Relaxed structures: P-3m1 HfS2(0001) on R-3m Sr2NBr(10-14)

12 cells of HfS2(0001) on 4 of Sr2NBr(10-14), with [5-1-40] along [3-2-1-1]; the film is strained by +0.3% and −2.0% in the plane and +0.7% along its normal. The learned potential PET-MAD placed the film on the substrate, for up to three pairs of terminations. DFT then relaxed up to 6 Å on each side of the interface, with the rest of the substrate held and the rest of the film rigid, and the same atoms of each slab alone.

The interface (28 Br, 48 Hf, 28 N, 96 S and 56 Sr atoms), relaxed in r2SCAN+rVV10:
256
Lattice="3.9231 8.5768 0 -11.7692 8.5768 0 0 0 56" pbc="T T F"
Br -0.005 2.003 7.372
Sr -5.883 4.688 7.396
Sr -1.96 4.688 7.396
Sr 1.963 4.688 7.396
Br -7.851 10.58 7.372
Br -3.928 10.58 7.372
Br -0.005 10.58 7.372
Sr -5.883 13.265 7.396
N -7.849 6.227 7.806
N -3.926 6.227 7.806
N -0.003 6.227 7.806
Sr -9.811 8.01 7.842
Sr -5.888 8.01 7.842
Sr -1.965 8.01 7.842
Sr 1.958 8.01 7.842
N -7.849 14.804 7.806
Sr -7.85 6.427 10.278
Sr -3.927 6.427 10.278
Sr -0.004 6.427 10.278
Sr -7.85 15.004 10.278
Br -1.963 3.846 10.455
N -9.811 8.18 10.467
N -5.888 8.18 10.467
N -1.964 8.18 10.467
N 1.958 8.18 10.467
Br -9.809 12.422 10.455
Br -5.886 12.422 10.455
Br -1.963 12.422 10.455
Sr 0.001 1.31 10.683
Sr -7.845 9.887 10.683
Sr -3.922 9.887 10.683
Sr 0.001 9.887 10.683
Sr -9.808 8.246 13.089
Sr -5.885 8.246 13.089
Sr -1.962 8.246 13.089
Sr 1.961 8.246 13.089
N 0 1.399 13.348
Br -3.923 5.688 13.348
Br 0 5.688 13.348
N -7.846 9.976 13.348
N -3.923 9.976 13.348
N 0 9.976 13.348
Br -7.846 14.264 13.348
Br -3.923 14.264 13.348
Sr -1.961 3.128 13.605
Sr -9.808 11.705 13.605
Sr -5.885 11.705 13.605
Sr -1.961 11.705 13.605
Sr 0 1.464 15.974
Sr -7.846 10.041 15.974
Sr -3.923 10.041 15.974
Sr 0 10.041 15.974
N -1.962 3.194 16.232
Br -9.808 7.482 16.232
Br -5.885 7.482 16.232
Br -1.962 7.482 16.232
Br 1.962 7.482 16.232
N -9.808 11.77 16.232
N -5.885 11.77 16.232
N -1.961 11.77 16.232
Sr -3.923 4.923 16.49
Sr 0 4.923 16.49
Sr -7.846 13.5 16.49
Sr -3.923 13.5 16.49
Sr -1.961 3.259 18.859
Sr -9.808 11.835 18.859
Sr -5.885 11.835 18.859
Sr -1.962 11.835 18.859
Br 0 0.7 19.117
N -3.923 4.988 19.117
N 0 4.988 19.117
Br -7.846 9.276 19.117
Br -3.923 9.276 19.117
Br 0 9.276 19.117
N -7.846 13.565 19.117
N -3.923 13.565 19.117
Sr -5.885 6.717 19.375
Sr -1.962 6.717 19.375
Sr 1.962 6.717 19.375
Sr -5.885 15.294 19.375
Sr -3.927 5.081 21.804
Sr -0.006 5.065 21.783
Sr -7.846 13.642 21.796
Sr -3.922 13.661 21.798
Br -1.969 2.494 22.002
N -5.89 6.786 21.974
N -1.969 6.783 21.977
N 1.962 6.768 21.989
Br -9.816 11.073 22.013
Br -5.883 11.089 22.013
Br -1.963 11.082 21.959
N -5.887 15.355 21.994
Sr -3.957 8.526 22.227
Sr 0.011 8.512 22.211
Sr -7.845 17.095 22.243
Sr -7.844 8.533 22.259
N 0 8.694 24.639
N -0.005 0.074 24.689
N -7.855 8.693 24.703
N -3.937 8.724 24.656
Br -0.055 4.338 24.795
Sr 1.947 6.903 24.775
Sr -1.974 6.958 24.758
Br -7.854 12.877 24.835
Br -3.894 12.963 24.839
Sr -5.881 15.484 24.782
Br -3.914 4.364 24.851
Sr -5.885 6.964 24.852
Sr -1.959 10.341 25.047
Sr -1.972 1.676 25.22
Sr -9.813 10.264 25.258
Sr -5.899 10.307 25.283
S -8.634 7.133 27.944
S 0.202 0.705 27.976
S -2.713 2.824 28.011
S -5.691 4.972 27.977
S -2.395 6.4 27.961
S 0.868 7.845 27.972
S -5.36 8.552 27.955
S -2.072 9.977 28.011
S -8.282 10.694 27.988
S -5.047 12.096 27.998
S -7.985 14.287 28.002
S 0.563 4.249 28.055
Hf -6.577 6.875 29.433
Hf -5.911 14.027 29.447
Hf -0.632 2.578 29.522
Hf -3.612 4.736 29.457
Hf -0.315 6.154 29.469
Hf 2.934 7.597 29.483
Hf -3.295 8.287 29.46
Hf -9.512 9.009 29.476
Hf 0.007 9.716 29.501
Hf -6.233 10.426 29.507
Hf -2.968 11.893 29.477
Hf -9.156 12.605 29.518
S -1.551 4.49 30.913
S 1.735 5.919 30.942
S -4.498 6.616 30.886
S -1.226 8.041 30.902
S -7.446 8.74 30.913
S 2.057 9.48 30.94
S -4.149 10.177 30.907
S -10.34 10.901 30.948
S -0.886 11.629 30.9
S -7.079 12.335 30.929
S -3.842 13.771 30.899
S -6.768 15.9 30.917
S 0.194 0.635 33.918
S -2.749 2.78 33.918
S 0.52 4.209 33.918
S -5.691 4.924 33.918
S -2.422 6.353 33.918
S -8.633 7.068 33.918
S 0.847 7.783 33.918
S -5.364 8.497 33.918
S -2.095 9.927 33.918
S -8.307 10.642 33.918
S -5.037 12.071 33.918
S -7.98 14.215 33.918
Hf -0.685 2.531 35.369
Hf -3.627 4.676 35.369
Hf -0.358 6.105 35.369
Hf -6.569 6.82 35.369
Hf 2.911 7.535 35.369
Hf -3.3 8.249 35.369
Hf -9.512 8.964 35.369
Hf -0.031 9.679 35.369
Hf -6.243 10.393 35.369
Hf -2.973 11.823 35.369
Hf -9.185 12.538 35.369
Hf -5.916 13.967 35.369
S -1.558 4.428 36.821
S 1.711 5.857 36.821
S -4.5 6.572 36.821
S -1.231 8.001 36.821
S -7.443 8.716 36.821
S 2.038 9.431 36.821
S -4.174 10.145 36.821
S -10.385 10.86 36.821
S -0.904 11.575 36.821
S -7.116 12.29 36.821
S -3.847 13.719 36.821
S -6.789 15.863 36.821
S 0.194 0.635 39.846
S -2.749 2.78 39.846
S 0.52 4.209 39.846
S -5.691 4.924 39.846
S -2.422 6.353 39.846
S -8.633 7.068 39.846
S 0.847 7.783 39.846
S -5.364 8.497 39.846
S -2.095 9.927 39.846
S -8.307 10.642 39.846
S -5.037 12.071 39.846
S -7.98 14.215 39.846
Hf -0.685 2.531 41.297
Hf -3.627 4.676 41.297
Hf -0.358 6.105 41.297
Hf -6.569 6.82 41.297
Hf 2.911 7.535 41.297
Hf -3.3 8.249 41.297
Hf -9.512 8.964 41.297
Hf -0.031 9.679 41.297
Hf -6.243 10.393 41.297
Hf -2.973 11.823 41.297
Hf -9.185 12.538 41.297
Hf -5.916 13.967 41.297
S -1.558 4.428 42.748
S 1.711 5.857 42.748
S -4.5 6.572 42.748
S -1.231 8.001 42.748
S -7.443 8.716 42.748
S 2.038 9.431 42.748
S -4.174 10.145 42.748
S -10.385 10.86 42.748
S -0.904 11.575 42.748
S -7.116 12.29 42.748
S -3.847 13.719 42.748
S -6.789 15.863 42.748
S 0.183 0.61 45.759
S -2.759 2.754 45.759
S 0.51 4.184 45.759
S -5.702 4.898 45.759
S -2.433 6.328 45.759
S -8.644 7.043 45.759
S 0.837 7.757 45.759
S -5.375 8.472 45.759
S -2.106 9.901 45.759
S -8.317 10.616 45.759
S -5.048 12.046 45.759
S -7.99 14.19 45.759
Hf -0.695 2.51 47.208
Hf -3.637 4.654 47.208
Hf -0.368 6.084 47.208
Hf -6.58 6.798 47.208
Hf 2.901 7.513 47.208
Hf -3.311 8.228 47.208
Hf -9.522 8.943 47.208
Hf -0.041 9.657 47.208
Hf -6.253 10.372 47.208
Hf -2.984 11.802 47.208
Hf -9.195 12.516 47.208
Hf -5.926 13.946 47.208
S -1.573 4.398 48.658
S 1.696 5.827 48.658
S -4.515 6.542 48.658
S -1.246 7.971 48.658
S -7.457 8.686 48.658
S 2.023 9.401 48.658
S -4.188 10.115 48.658
S -10.4 10.83 48.658
S -0.919 11.545 48.658
S -7.13 12.26 48.658
S -3.861 13.689 48.658
S -6.804 15.833 48.658

The strained slab of P-3m1 HfS2(0001) alone (48 Hf and 96 S atoms), relaxed in r2SCAN+rVV10:
144
Lattice="3.9231 8.5768 0 -11.7692 8.5768 0 0 0 34.56" pbc="T T F"
S 0.198 0.674 6.962
S -2.744 2.818 6.963
S 0.525 4.248 6.962
S -5.687 4.961 6.964
S -2.418 6.392 6.963
S -8.628 7.105 6.963
S 0.851 7.821 6.963
S -5.36 8.535 6.964
S -2.092 9.965 6.963
S -8.301 10.679 6.963
S -5.032 12.108 6.964
S -7.975 14.252 6.961
Hf -0.675 2.564 8.414
Hf -3.617 4.707 8.414
Hf -0.348 6.137 8.414
Hf -6.558 6.853 8.414
Hf 2.921 7.567 8.412
Hf -3.29 8.282 8.414
Hf -9.502 8.996 8.413
Hf -0.021 9.711 8.413
Hf -6.233 10.426 8.416
Hf -2.964 11.856 8.417
Hf -9.175 12.57 8.412
Hf -5.906 13.999 8.413
S -1.555 4.464 9.862
S 1.714 5.893 9.86
S -4.497 6.608 9.862
S -1.228 8.037 9.863
S -7.44 8.751 9.863
S 2.042 9.466 9.861
S -4.17 10.181 9.864
S -10.382 10.896 9.861
S -0.901 11.612 9.862
S -7.114 12.326 9.861
S -3.844 13.756 9.863
S -6.785 15.9 9.861
S 0.181 0.636 12.859
S -2.761 2.78 12.859
S 0.508 4.21 12.859
S -5.704 4.925 12.859
S -2.434 6.354 12.859
S -8.646 7.069 12.859
S 0.835 7.784 12.859
S -5.377 8.498 12.859
S -2.108 9.928 12.859
S -8.319 10.643 12.859
S -5.05 12.072 12.859
S -7.992 14.216 12.859
Hf -0.697 2.533 14.31
Hf -3.64 4.677 14.31
Hf -0.371 6.106 14.31
Hf -6.582 6.821 14.31
Hf 2.899 7.536 14.31
Hf -3.313 8.25 14.31
Hf -9.524 8.965 14.31
Hf -0.044 9.68 14.31
Hf -6.255 10.395 14.31
Hf -2.986 11.824 14.31
Hf -9.197 12.539 14.31
Hf -5.928 13.968 14.31
S -1.571 4.428 15.762
S 1.698 5.858 15.762
S -4.513 6.573 15.762
S -1.244 8.002 15.762
S -7.455 8.717 15.762
S 2.025 9.432 15.762
S -4.186 10.146 15.762
S -10.398 10.861 15.762
S -0.917 11.576 15.762
S -7.128 12.291 15.762
S -3.859 13.72 15.762
S -6.801 15.864 15.762
S 0.181 0.636 18.787
S -2.761 2.78 18.787
S 0.508 4.21 18.787
S -5.704 4.925 18.787
S -2.434 6.354 18.787
S -8.646 7.069 18.787
S 0.835 7.784 18.787
S -5.377 8.498 18.787
S -2.108 9.928 18.787
S -8.319 10.643 18.787
S -5.05 12.072 18.787
S -7.992 14.216 18.787
Hf -0.697 2.533 20.238
Hf -3.64 4.677 20.238
Hf -0.371 6.106 20.238
Hf -6.582 6.821 20.238
Hf 2.899 7.536 20.238
Hf -3.313 8.25 20.238
Hf -9.524 8.965 20.238
Hf -0.044 9.68 20.238
Hf -6.255 10.395 20.238
Hf -2.986 11.824 20.238
Hf -9.197 12.539 20.238
Hf -5.928 13.968 20.238
S -1.571 4.428 21.69
S 1.698 5.858 21.69
S -4.513 6.573 21.69
S -1.244 8.002 21.69
S -7.455 8.717 21.69
S 2.025 9.432 21.69
S -4.186 10.146 21.69
S -10.398 10.861 21.69
S -0.917 11.576 21.69
S -7.128 12.291 21.69
S -3.859 13.72 21.69
S -6.801 15.864 21.69
S 0.17 0.611 24.7
S -2.772 2.755 24.7
S 0.497 4.184 24.7
S -5.714 4.899 24.7
S -2.445 6.329 24.7
S -8.656 7.043 24.7
S 0.824 7.758 24.7
S -5.387 8.473 24.7
S -2.118 9.902 24.7
S -8.33 10.617 24.7
S -5.06 12.047 24.7
S -8.003 14.191 24.7
Hf -0.708 2.511 26.149
Hf -3.65 4.655 26.149
Hf -0.381 6.085 26.149
Hf -6.592 6.799 26.149
Hf 2.888 7.514 26.149
Hf -3.323 8.229 26.149
Hf -9.535 8.944 26.149
Hf -0.054 9.658 26.149
Hf -6.265 10.373 26.149
Hf -2.996 11.803 26.149
Hf -9.208 12.517 26.149
Hf -5.939 13.947 26.149
S -1.585 4.399 27.599
S 1.684 5.828 27.599
S -4.528 6.543 27.599
S -1.258 7.972 27.599
S -7.47 8.687 27.599
S 2.011 9.402 27.599
S -4.201 10.116 27.599
S -10.412 10.831 27.599
S -0.932 11.546 27.599
S -7.143 12.261 27.599
S -3.874 13.69 27.599
S -6.816 15.834 27.599
